Relaxed surfaces of Pd8Au3 (C2/m)

Miller indices refer to the conventional cell with roughly a = 14.2 Å, b = 4.0 Å, c = 6.3 Å, beta = 106.4°. A slab's termination, or an adsorbate's site, needn't be the most stable one. Unless it was free, the lattice is the bulk crystal's, which may come from another functional.

A (112) slab (15 Au and 40 Pd atoms, net moment 10.6 μB), relaxed in r2SCAN:
55
Lattice="7.4281 0 0 -0.5099 10.101 0 0 0 23.4663" pbc="T T F"
Au 2.135 2.451 7.069
Au 5.313 6.106 7.089
Au 1.076 9.775 7.087
Pd 4.265 0.608 7.188
Pd 6.869 1.523 7.17
Pd 4.785 3.344 7.197
Pd -0.007 4.282 7.171
Pd 2.665 5.202 7.176
Pd 0.552 7.04 7.178
Pd 3.199 7.94 7.182
Pd 5.849 8.871 7.181
Pd 2.653 0.905 9.44
Pd 5.812 4.581 9.445
Au 1.083 5.512 9.45
Pd 6.365 7.324 9.434
Pd 1.607 8.265 9.446
Pd -0.509 10.079 9.441
Pd 5.305 1.827 9.463
Au 0.519 2.73 9.452
Pd 3.203 3.65 9.451
Pd 3.73 6.404 9.457
Au 4.259 9.17 9.459
Pd 5.824 0.292 11.726
Pd 1.061 1.204 11.721
Au 3.71 2.122 11.733
Pd 6.36 3.04 11.745
Pd 1.596 3.951 11.741
Pd 4.244 4.882 11.719
Au 6.886 5.783 11.747
Pd 2.152 6.722 11.743
Pd 4.759 7.622 11.723
Au 0.025 8.562 11.719
Pd 2.667 9.462 11.747
Pd 4.218 0.594 14.016
Au 6.902 1.514 14.014
Pd 2.115 2.417 14.003
Pd 4.768 3.339 14.027
Pd -0.009 4.266 14.025
Au 2.652 5.175 14.007
Pd 5.304 6.08 14.02
Pd 0.545 7.02 14.032
Pd 3.181 7.94 14.009
Au 5.828 8.833 14.016
Pd 1.099 9.764 14.022
Pd 2.636 0.9 16.269
Pd 0.551 2.72 16.296
Pd 3.156 3.636 16.279
Pd 1.062 5.473 16.285
Pd 3.712 6.404 16.284
Pd 6.358 7.305 16.288
Pd 4.246 9.142 16.29
Pd 6.918 10.063 16.295
Au 5.286 1.793 16.397
Au 5.834 4.569 16.379
Au 1.597 8.239 16.378

A (51-1) slab (15 Au and 40 Pd atoms, net moment 10.5 μB), relaxed in r2SCAN:
55
Lattice="7.4285 0 0 0.5403 10.0966 0 0 0 23.4838" pbc="T T F"
Au 1.577 0.301 7.1
Au 3.179 4.886 7.096
Au 0.497 5.802 7.083
Pd 6.336 1.22 7.195
Pd 3.7 2.132 7.2
Pd 1.045 3.049 7.183
Pd 5.809 3.97 7.194
Pd 5.289 6.725 7.186
Pd 2.661 7.655 7.171
Pd 7.417 8.582 7.17
Pd 4.774 9.493 7.185
Au 5.814 8.263 9.449
Pd 0.002 0.014 9.452
Pd 4.756 0.936 9.455
Pd 2.117 1.837 9.454
Au 6.885 2.759 9.467
Pd 4.213 3.674 9.457
Pd 1.586 4.576 9.456
Pd 6.361 5.498 9.464
Pd 3.706 6.41 9.456
Au 1.069 7.337 9.458
Pd 3.173 9.184 9.452
Au 3.152 0.616 11.727
Pd 0.518 1.536 11.742
Pd 5.302 2.464 11.74
Pd 2.638 3.387 11.721
Pd 7.431 4.298 11.75
Au 4.768 5.205 11.742
Pd 2.104 6.112 11.734
Pd 4.233 7.946 11.744
Pd 1.589 8.873 11.742
Pd 6.898 7.022 11.763
Au 6.383 9.794 11.757
Pd 1.565 0.299 14.032
Pd 6.362 1.226 14.032
Au 3.722 2.147 14.035
Au 1.038 3.072 14.026
Pd 5.83 4 14.027
Pd 3.175 4.912 14.02
Pd 0.521 5.834 14.028
Pd 5.322 6.735 14.027
Au 2.65 7.651 14.017
Pd 7.419 8.573 14.03
Pd 4.779 9.474 14.029
Pd 4.761 0.917 16.299
Pd 2.119 1.828 16.314
Pd 6.875 2.755 16.313
Pd 4.247 3.684 16.298
Pd 3.726 6.44 16.29
Pd 1.063 7.361 16.301
Pd 5.835 8.278 16.284
Pd 3.199 9.19 16.289
Au 7.418 0.012 16.383
Au 1.61 4.608 16.401
Au 6.357 5.524 16.388

A (010) slab (18 Au and 48 Pd atoms, net moment 10.8 μB), relaxed in r2SCAN:
66
Lattice="6.2834 0 0 2.4911 13.8067 0 0 0 24.1865" pbc="T T F"
Au 0 0 7.105
Au 1.234 3.776 7.089
Au 7.541 10.031 7.089
Pd 2.505 1.233 7.193
Pd 5.031 2.501 7.192
Pd 3.749 5.034 7.179
Pd 6.276 6.264 7.196
Pd 2.499 7.542 7.196
Pd 5.025 8.772 7.179
Pd 3.743 11.306 7.192
Pd 6.27 12.574 7.193
Pd 4.392 0.624 9.133
Pd 0.618 1.873 9.116
Au 3.147 3.132 9.118
Pd 5.649 4.394 9.123
Pd 1.87 5.664 9.125
Au 4.387 6.903 9.131
Pd 6.904 8.143 9.125
Pd 3.125 9.413 9.123
Au 5.628 10.674 9.118
Pd 8.156 11.933 9.116
Pd 4.382 13.183 9.133
Au 0 0 11.106
Pd 2.514 1.232 11.102
Pd 5.025 2.506 11.101
Au 1.231 3.775 11.104
Pd 3.771 5.03 11.106
Pd 6.287 6.28 11.103
Pd 2.488 7.527 11.103
Pd 5.003 8.776 11.106
Au 7.543 10.032 11.104
Pd 3.75 11.301 11.101
Pd 6.26 12.575 11.102
Pd 4.384 0.624 13.083
Pd 0.616 1.873 13.081
Au 3.156 3.129 13.082
Pd 5.646 4.397 13.086
Pd 1.873 5.671 13.085
Au 4.387 6.903 13.081
Pd 6.901 8.135 13.085
Pd 3.128 9.409 13.086
Au 5.618 10.678 13.082
Pd 8.158 11.934 13.081
Pd 4.391 13.183 13.083
Au 0 0 15.056
Pd 2.517 1.24 15.062
Pd 5.021 2.51 15.063
Au 1.241 3.771 15.068
Pd 3.769 5.03 15.07
Pd 6.278 6.279 15.054
Pd 2.496 7.527 15.054
Pd 5.005 8.777 15.07
Au 7.534 10.036 15.068
Pd 3.753 11.297 15.063
Pd 6.257 12.567 15.062
Pd 4.395 0.639 16.99
Pd 0.638 1.869 17.008
Pd 5.639 4.403 16.994
Pd 1.883 5.671 16.993
Pd 6.892 8.136 16.993
Pd 3.135 9.404 16.994
Pd 8.136 11.938 17.008
Pd 4.38 13.168 16.99
Au 3.154 3.128 17.097
Au 4.387 6.903 17.082
Au 5.621 10.679 17.097

A (40-3) slab (18 Au and 48 Pd atoms, net moment 11.1 μB), relaxed in r2SCAN:
66
Lattice="3.9626 0 0 1.9813 21.8224 0 0 0 24.2617" pbc="T T F"
Au 3.963 0.018 7.148
Au 1.981 17.866 7.092
Pd 1.981 1.988 7.213
Au 3.963 3.978 7.158
Pd 1.981 5.965 7.229
Pd 3.963 7.903 7.246
Pd 1.981 9.908 7.202
Pd 3.963 11.904 7.204
Pd 1.981 13.882 7.201
Pd 3.963 15.861 7.182
Pd 3.963 19.865 7.188
Au 3.963 9.917 9.14
Pd 1.981 15.868 9.146
Au 3.963 17.865 9.144
Pd 1.981 0 9.163
Pd 3.963 1.99 9.15
Pd 1.981 3.974 9.157
Pd 3.963 5.948 9.164
Pd 1.981 7.915 9.163
Pd 1.981 11.914 9.154
Au 3.963 13.89 9.156
Pd 1.981 19.865 9.151
Au 1.981 1.988 11.119
Pd 3.963 3.981 11.14
Pd 1.981 13.881 11.146
Pd 3.963 15.878 11.122
Pd 1.981 17.863 11.124
Pd 3.963 19.848 11.115
Pd 1.981 21.806 11.117
Au 1.981 5.951 11.155
Pd 3.963 7.92 11.152
Au 1.981 9.923 11.174
Pd 3.963 11.923 11.151
Au 3.963 1.985 13.143
Pd 1.981 3.99 13.144
Pd 3.963 5.947 13.146
Pd 1.981 7.932 13.137
Pd 3.963 9.918 13.139
Pd 1.981 11.914 13.115
Pd 3.963 13.873 13.111
Au 1.981 15.873 13.088
Pd 3.963 17.875 13.109
Au 1.981 19.844 13.107
Pd 3.963 21.815 13.121
Pd 0 0 15.105
Pd 1.981 1.984 15.112
Pd 3.963 3.974 15.099
Pd 1.981 5.931 15.11
Au 3.963 7.931 15.117
Pd 1.981 9.928 15.115
Au 3.963 11.905 15.106
Pd 1.981 13.882 15.107
Au 3.963 15.879 15.122
Pd 1.981 17.881 15.099
Pd 3.963 19.848 15.098
Pd 3.963 1.985 17.049
Pd 3.963 17.893 17.015
Pd 1.981 19.831 17.032
Au 1.981 3.955 17.114
Pd 3.963 5.931 17.074
Pd 3.963 9.935 17.08
Pd 1.981 11.913 17.06
Pd 3.963 13.891 17.058
Pd 1.981 15.888 17.06
Au 3.963 21.818 17.104
Au 1.981 7.93 17.17

A (112) slab (12 Au and 32 Pd atoms), relaxed in RPBE:
44
Lattice="7.5658 0 0 -0.4932 10.2742 0 0 0 21.2927" pbc="T T F"
Au 6.49 3.112 7.089
Au 2.185 6.841 7.078
Au 2.752 9.668 7.051
Pd 5.944 0.301 7.184
Pd 1.069 1.254 7.157
Pd 3.791 2.191 7.172
Pd 1.641 4.063 7.179
Pd 4.344 4.981 7.176
Pd 7.05 5.925 7.185
Pd 4.921 7.793 7.184
Pd 0.01 8.723 7.164
Pd 4.342 0.595 9.48
Pd 6.995 1.536 9.476
Au 2.179 2.487 9.48
Pd 4.875 3.403 9.498
Pd -0.002 4.332 9.483
Pd 2.715 5.286 9.482
Au 5.426 6.21 9.498
Pd 0.57 7.133 9.493
Pd 3.271 8.081 9.462
Pd 5.989 9.006 9.502
Au 1.111 9.938 9.479
Pd 2.712 0.892 11.809
Pd 5.402 1.821 11.795
Au 0.531 2.737 11.813
Pd 3.282 3.687 11.817
Pd 5.934 4.629 11.812
Au 1.106 5.56 11.814
Pd 3.794 6.491 11.791
Pd 6.512 7.417 11.831
Pd 1.648 8.365 11.799
Au 4.357 9.288 11.795
Pd 7.068 10.212 11.811
Pd 5.933 0.243 14.117
Pd 1.07 1.161 14.113
Pd 6.485 3.033 14.121
Pd 1.642 3.969 14.135
Pd 4.332 4.922 14.108
Pd 2.207 6.775 14.129
Pd 4.862 7.705 14.109
Pd 2.733 9.573 14.107
Au 3.786 2.112 14.203
Au 7.032 5.83 14.241
Au 0.032 8.657 14.215

A (112) slab with H added as an adsorbate (12 Au, 1 H and 32 Pd atoms), relaxed in RPBE with the first 22 atoms held:
45
Lattice="7.5658 0 0 -0.4932 10.2742 0 0 0 21.2927" pbc="T T F"
Au 6.49 3.112 5.839
Au 2.185 6.841 5.828
Au 2.752 9.668 5.801
Pd 5.944 0.301 5.934
Pd 1.069 1.254 5.907
Pd 3.791 2.191 5.922
Pd 1.641 4.063 5.929
Pd 4.344 4.981 5.926
Pd 7.05 5.925 5.935
Pd 4.921 7.793 5.934
Pd 0.01 8.723 5.914
Pd 4.342 0.595 8.23
Pd 6.995 1.536 8.226
Au 2.179 2.487 8.23
Pd 4.875 3.403 8.248
Pd -0.002 4.332 8.233
Pd 2.715 5.286 8.232
Au 5.426 6.21 8.248
Pd 0.57 7.133 8.243
Pd 3.271 8.081 8.212
Au 1.111 9.938 8.229
Pd 5.989 9.006 8.252
Pd 5.395 1.822 10.547
Au 4.349 9.29 10.549
Pd 2.704 0.891 10.563
Au 0.523 2.741 10.574
Pd 3.274 3.691 10.579
Pd 5.919 4.629 10.571
Au 1.095 5.564 10.575
Pd 3.785 6.493 10.559
Pd 6.502 7.42 10.584
Pd 1.642 8.365 10.555
Pd 7.063 10.216 10.562
Pd 5.922 0.251 12.874
Pd 1.056 1.157 12.874
Pd 6.469 3.028 12.881
Pd 1.608 3.952 12.928
Pd 4.338 4.921 12.911
Pd 2.181 6.808 12.92
Pd 4.858 7.733 12.876
Pd 2.722 9.576 12.866
Au 3.772 2.099 12.958
Au 7.001 5.834 12.996
Au 0.017 8.662 12.965
H 2.697 5.218 13.608

A (112) slab with H added as an adsorbate (12 Au, 1 H and 32 Pd atoms), relaxed in RPBE with the first 22 atoms held:
45
Lattice="7.5658 0 0 -0.4932 10.2742 0 0 0 21.2927" pbc="T T F"
Au 6.49 3.112 5.839
Au 2.185 6.841 5.828
Au 2.752 9.668 5.801
Pd 5.944 0.301 5.934
Pd 1.069 1.254 5.907
Pd 3.791 2.191 5.922
Pd 1.641 4.063 5.929
Pd 4.344 4.981 5.926
Pd 7.05 5.925 5.935
Pd 4.921 7.793 5.934
Pd 0.01 8.723 5.914
Pd 4.342 0.595 8.23
Pd 6.995 1.536 8.226
Au 2.179 2.487 8.23
Pd 4.875 3.403 8.248
Pd -0.002 4.332 8.233
Pd 2.715 5.286 8.232
Au 5.426 6.21 8.248
Pd 0.57 7.133 8.243
Pd 3.271 8.081 8.212
Au 1.111 9.938 8.229
Pd 5.989 9.006 8.252
Pd 5.394 1.824 10.55
Pd 2.706 0.897 10.562
Au 0.522 2.744 10.566
Pd 3.276 3.695 10.579
Pd 5.921 4.631 10.574
Au 1.099 5.57 10.571
Pd 3.786 6.493 10.567
Pd 6.504 7.423 10.588
Pd 1.641 8.37 10.558
Au 4.351 9.287 10.557
Pd 7.061 10.218 10.563
Pd 5.917 0.262 12.88
Pd 1.053 1.172 12.874
Pd 6.474 3.045 12.884
Pd 1.618 3.963 12.894
Pd 4.32 4.906 12.932
Pd 2.165 6.797 12.941
Pd 4.868 7.738 12.927
Pd 2.716 9.601 12.863
Au 3.774 2.123 12.962
Au 7.026 5.837 12.993
Au 0.017 8.676 12.967
H 3.787 6.479 13.646

A (112) slab with H added as an adsorbate (12 Au, 1 H and 32 Pd atoms), relaxed in RPBE with the first 22 atoms held:
45
Lattice="7.5658 0 0 -0.4932 10.2742 0 0 0 21.2927" pbc="T T F"
Au 6.49 3.112 5.839
Au 2.185 6.841 5.828
Au 2.752 9.668 5.801
Pd 5.944 0.301 5.934
Pd 1.069 1.254 5.907
Pd 3.791 2.191 5.922
Pd 1.641 4.063 5.929
Pd 4.344 4.981 5.926
Pd 7.05 5.925 5.935
Pd 4.921 7.793 5.934
Pd 0.01 8.723 5.914
Pd 4.342 0.595 8.23
Pd 6.995 1.536 8.226
Au 2.179 2.487 8.23
Pd 4.875 3.403 8.248
Pd -0.002 4.332 8.233
Pd 2.715 5.286 8.232
Au 5.426 6.21 8.248
Pd 0.57 7.133 8.243
Pd 3.271 8.081 8.212
Au 1.111 9.938 8.229
Pd 5.989 9.006 8.252
Pd 3.788 6.495 10.543
Au 4.351 9.293 10.547
Pd 2.704 0.895 10.57
Pd 5.394 1.829 10.551
Au 0.521 2.739 10.582
Pd 3.275 3.695 10.571
Pd 5.924 4.631 10.573
Au 1.102 5.561 10.573
Pd 6.508 7.422 10.582
Pd 1.643 8.368 10.554
Pd 7.063 10.218 10.571
Pd 5.918 0.239 12.87
Pd 1.067 1.155 12.936
Pd 6.463 3.051 12.935
Pd 1.645 3.993 12.944
Pd 4.321 4.94 12.87
Pd 2.198 6.796 12.887
Pd 4.851 7.71 12.864
Pd 2.73 9.59 12.867
Au 3.792 2.125 12.951
Au 7.019 5.855 12.994
Au 0.028 8.669 12.969
H 0.534 2.741 13.626

A (112) slab with S added as an adsorbate (12 Au, 32 Pd and 1 S atoms), relaxed in RPBE with the first 22 atoms held:
45
Lattice="7.5658 0 0 -0.4932 10.2742 0 0 0 21.2927" pbc="T T F"
Au 6.49 3.112 5.839
Au 2.185 6.841 5.828
Au 2.752 9.668 5.801
Pd 5.944 0.301 5.934
Pd 1.069 1.254 5.907
Pd 3.791 2.191 5.922
Pd 1.641 4.063 5.929
Pd 4.344 4.981 5.926
Pd 7.05 5.925 5.935
Pd 4.921 7.793 5.934
Pd 0.01 8.723 5.914
Pd 4.342 0.595 8.23
Pd 6.995 1.536 8.226
Au 2.179 2.487 8.23
Pd 4.875 3.403 8.248
Pd -0.002 4.332 8.233
Pd 2.715 5.286 8.232
Au 5.426 6.21 8.248
Pd 0.57 7.133 8.243
Pd 3.271 8.081 8.212
Au 1.111 9.938 8.229
Pd 5.989 9.006 8.252
Pd 5.377 1.839 10.544
Pd 2.692 0.893 10.595
Au 0.516 2.757 10.562
Pd 3.262 3.706 10.565
Pd 5.919 4.651 10.563
Au 1.098 5.591 10.574
Pd 3.778 6.506 10.556
Pd 6.486 7.437 10.603
Pd 1.631 8.382 10.554
Au 4.342 9.305 10.567
Pd 7.045 10.239 10.558
Pd 5.925 0.319 12.885
Pd 1.028 1.229 12.878
Pd 6.451 3.069 12.865
Pd 1.611 4 12.893
Pd 4.314 4.935 12.864
Pd 2.126 6.792 12.934
Pd 4.927 7.723 12.928
Au -0.004 8.718 12.944
Pd 2.693 9.697 12.944
Au 3.759 2.174 12.953
Au 7.011 5.83 12.99
S 3.263 8.069 14.397

A (112) slab with S added as an adsorbate (12 Au, 32 Pd and 1 S atoms), relaxed in RPBE with the first 22 atoms held:
45
Lattice="7.5658 0 0 -0.4932 10.2742 0 0 0 21.2927" pbc="T T F"
Au 6.49 3.112 5.839
Au 2.185 6.841 5.828
Au 2.752 9.668 5.801
Pd 5.944 0.301 5.934
Pd 1.069 1.254 5.907
Pd 3.791 2.191 5.922
Pd 1.641 4.063 5.929
Pd 4.344 4.981 5.926
Pd 7.05 5.925 5.935
Pd 4.921 7.793 5.934
Pd 0.01 8.723 5.914
Pd 4.342 0.595 8.23
Pd 6.995 1.536 8.226
Au 2.179 2.487 8.23
Pd 4.875 3.403 8.248
Pd -0.002 4.332 8.233
Pd 2.715 5.286 8.232
Au 5.426 6.21 8.248
Pd 0.57 7.133 8.243
Pd 3.271 8.081 8.212
Au 1.111 9.938 8.229
Pd 5.989 9.006 8.252
Pd 5.385 1.827 10.543
Pd 3.773 6.495 10.546
Pd 2.697 0.9 10.555
Au 0.509 2.753 10.557
Pd 3.262 3.704 10.591
Pd 5.901 4.637 10.588
Au 1.081 5.578 10.565
Pd 6.483 7.431 10.602
Pd 1.625 8.369 10.564
Au 4.34 9.286 10.566
Pd 7.048 10.226 10.551
Pd 5.901 0.273 12.871
Pd 1.039 1.19 12.852
Pd 6.459 3.038 12.876
Pd 1.587 3.952 12.893
Pd 2.096 6.828 12.928
Pd 2.688 9.622 12.862
Au 3.757 2.107 12.952
Pd 4.307 4.874 12.962
Au 7.014 5.831 12.986
Pd 4.883 7.76 12.964
Au -0.006 8.713 12.962
S 3.727 6.485 14.419

A (112) slab with S added as an adsorbate (12 Au, 32 Pd and 1 S atoms), relaxed in RPBE with the first 22 atoms held:
45
Lattice="7.5658 0 0 -0.4932 10.2742 0 0 0 21.2927" pbc="T T F"
Au 6.49 3.112 5.839
Au 2.185 6.841 5.828
Au 2.752 9.668 5.801
Pd 5.944 0.301 5.934
Pd 1.069 1.254 5.907
Pd 3.791 2.191 5.922
Pd 1.641 4.063 5.929
Pd 4.344 4.981 5.926
Pd 7.05 5.925 5.935
Pd 4.921 7.793 5.934
Pd 0.01 8.723 5.914
Pd 4.342 0.595 8.23
Pd 6.995 1.536 8.226
Au 2.179 2.487 8.23
Pd 4.875 3.403 8.248
Pd -0.002 4.332 8.233
Pd 2.715 5.286 8.232
Au 5.426 6.21 8.248
Pd 0.57 7.133 8.243
Pd 3.271 8.081 8.212
Au 1.111 9.938 8.229
Pd 5.989 9.006 8.252
Pd 2.697 0.896 10.58
Pd 5.401 1.823 10.56
Au 0.53 2.748 10.559
Pd 3.283 3.701 10.558
Pd 5.937 4.633 10.557
Au 1.104 5.578 10.553
Pd 3.797 6.503 10.564
Pd 6.499 7.427 10.599
Pd 1.64 8.384 10.564
Au 4.35 9.299 10.562
Pd 7.052 10.234 10.58
Pd 1.06 1.223 12.886
Au 3.775 2.171 12.941
Pd 6.481 3.065 12.861
Pd 1.648 3.998 12.874
Pd 4.337 4.937 12.86
Pd 2.189 6.78 12.874
Pd 2.671 9.631 12.939
Pd 5.966 0.313 12.981
Au 7.049 5.826 12.982
Pd 4.891 7.66 12.959
Au 0.042 8.67 12.95
S 4.324 9.275 14.413
